Relaxed structures: Fm-3m CdF2(111) on P63/mmc MoS2(0001)

3 cells of CdF2(111) on 4 of MoS2(0001), with [11-2] along [11-20]; the film is strained by −3.6% and −3.6% in the plane and +5.3% along its normal. The learned potential PET-MAD placed the film on the substrate, for up to three pairs of terminations. DFT then relaxed up to 6 Å on each side of the interface, with the rest of the substrate held and the rest of the film rigid, and the same atoms of each slab alone.

The interface (18 Cd, 36 F, 16 Mo and 32 S atoms), relaxed in r2SCAN+rVV10:
102
Lattice="6.3495 0 0 -3.1748 5.4989 0 0 0 56" pbc="T T F"
S 1.586 0.918 6.79
S 4.761 0.918 6.79
S -0.001 3.667 6.79
S 3.174 3.667 6.79
Mo -0.002 1.833 8.345
Mo 3.173 1.833 8.345
Mo -1.59 4.583 8.345
Mo 1.585 4.583 8.345
S 1.585 0.918 9.901
S 4.76 0.918 9.901
S -0.002 3.668 9.901
S 3.173 3.668 9.901
S 0 1.833 12.951
S 3.175 1.833 12.951
S -1.587 4.582 12.951
S 1.587 4.582 12.951
Mo 1.587 0.916 14.506
Mo 4.762 0.916 14.506
Mo 0 3.666 14.506
Mo 3.175 3.666 14.506
S 0 1.833 16.062
S 3.175 1.833 16.062
S -1.587 4.582 16.062
S 1.587 4.582 16.062
S 1.587 0.916 19.152
S 4.762 0.916 19.152
S 0 3.666 19.152
S 3.175 3.666 19.152
Mo 0 1.833 20.708
Mo 3.175 1.833 20.708
Mo -1.587 4.582 20.708
Mo 1.587 4.582 20.708
S 1.587 0.916 22.263
S 4.762 0.916 22.263
S 0 3.666 22.263
S 3.175 3.666 22.263
S 0.02 1.845 25.336
S 3.195 1.835 25.337
S -1.574 4.588 25.337
S 1.607 4.589 25.339
Mo 1.605 0.922 26.89
Mo 4.785 0.922 26.892
Mo 0.017 3.679 26.893
Mo 3.191 3.667 26.895
S 3.197 1.826 28.443
S 0.024 1.853 28.437
S -1.581 4.587 28.446
S 1.61 4.59 28.456
F -0.303 1.047 31.227
F 2.874 2.908 31.211
F -0.294 4.733 31.198
Cd 1.814 4.727 32.049
Cd 1.819 1.062 32.056
Cd -1.358 2.898 32.055
F 3.928 1.067 32.899
F 0.755 2.894 32.895
F -2.408 4.726 32.904
F 1.817 1.064 34.467
F -1.355 2.894 34.467
F 1.815 4.728 34.462
Cd 3.934 1.063 35.306
Cd 0.759 2.895 35.308
Cd -2.416 4.728 35.305
F -0.3 1.06 36.154
F 2.876 2.897 36.154
F -0.299 4.729 36.152
F 3.933 1.062 37.72
F 0.758 2.895 37.72
F -2.416 4.728 37.72
Cd -0.3 1.062 38.562
Cd 2.874 2.895 38.562
Cd -0.3 4.728 38.562
F 1.815 1.062 39.404
F -1.359 2.894 39.404
F 1.815 4.727 39.404
F -0.3 1.062 40.99
F 2.875 2.895 40.99
F -0.3 4.728 40.99
Cd 1.816 1.062 41.833
Cd -1.359 2.895 41.833
Cd 1.816 4.728 41.833
F 3.932 1.062 42.674
F 0.757 2.894 42.674
F -2.418 4.727 42.674
F 1.817 1.064 44.242
F -1.357 2.897 44.242
F 1.817 4.73 44.242
Cd 3.934 1.064 45.093
Cd 0.759 2.897 45.093
Cd -2.416 4.73 45.093
F -0.299 1.064 45.923
F 2.876 2.897 45.923
F -0.299 4.729 45.923
F 3.935 1.065 47.487
F 0.76 2.898 47.487
F -2.414 4.731 47.487
Cd -0.298 1.064 48.353
Cd 2.877 2.897 48.353
Cd -0.298 4.73 48.353
F 1.817 1.064 49.216
F -1.358 2.897 49.216
F 1.817 4.73 49.216

The strained slab of Fm-3m CdF2(111) alone (18 Cd and 36 F atoms), relaxed in r2SCAN+rVV10:
54
Lattice="6.3495 0 0 -3.1748 5.4989 0 0 0 32" pbc="T T F"
F -0.294 1.067 6.987
F 2.881 2.9 6.986
F -0.294 4.733 6.987
Cd 1.823 1.067 7.853
Cd -1.352 2.9 7.853
Cd 1.823 4.733 7.853
F 3.939 1.067 8.696
F 0.764 2.9 8.696
F -2.41 4.733 8.696
F 1.821 1.067 10.265
F -1.353 2.899 10.264
F 1.822 4.732 10.265
Cd 3.938 1.066 11.111
Cd 0.763 2.899 11.111
Cd -2.412 4.732 11.111
F -0.295 1.066 11.952
F 2.88 2.899 11.952
F -0.295 4.732 11.952
F 3.938 1.066 13.521
F 0.763 2.899 13.521
F -2.412 4.732 13.521
Cd -0.296 1.066 14.363
Cd 2.879 2.898 14.363
Cd -0.296 4.731 14.363
F 1.82 1.065 15.205
F -1.355 2.898 15.205
F 1.82 4.731 15.205
F -0.296 1.066 16.791
F 2.879 2.899 16.791
F -0.296 4.732 16.791
Cd 1.82 1.066 17.633
Cd -1.354 2.898 17.633
Cd 1.82 4.731 17.633
F 3.936 1.065 18.475
F 0.762 2.898 18.475
F -2.413 4.731 18.475
F 1.822 1.067 20.042
F -1.353 2.9 20.042
F 1.822 4.733 20.042
Cd 3.938 1.067 20.894
Cd 0.763 2.9 20.894
Cd -2.412 4.733 20.894
F -0.294 1.067 21.724
F 2.88 2.9 21.724
F -0.294 4.733 21.724
F 3.94 1.068 23.288
F 0.765 2.901 23.288
F -2.41 4.734 23.288
Cd -0.293 1.067 24.154
Cd 2.881 2.9 24.154
Cd -0.293 4.733 24.154
F 1.821 1.067 25.017
F -1.353 2.9 25.017
F 1.821 4.733 25.017
